Relaxed structures from a DFT study of a free-standing 1.2 nm thick (100) film of Al (Fm-3m); 6 atomic layers

They can include metastable forms, forms that only their symmetry keeps from distorting, and reference structures, such as a clean host or a free molecule. Many lattices were held, and may come from another functional.

A film (6 Al atoms), relaxed in PBEsol:
6
Lattice="2.8202 0 0 0 2.8202 0 0 0 25" pbc="T T F"
Al 1.41 1.41 7.387
Al 0 0 9.435
Al 1.41 1.41 11.48
Al 0 0 13.52
Al 1.41 1.41 15.565
Al 0 0 17.613

A film (6 Al atoms), relaxed in r2SCAN:
6
Lattice="2.8202 0 0 0 2.8202 0 0 0 25" pbc="T T F"
Al 1.41 1.41 7.507
Al 0 0 9.518
Al 1.41 1.41 11.51
Al 0 0 13.49
Al 1.41 1.41 15.482
Al 0 0 17.493
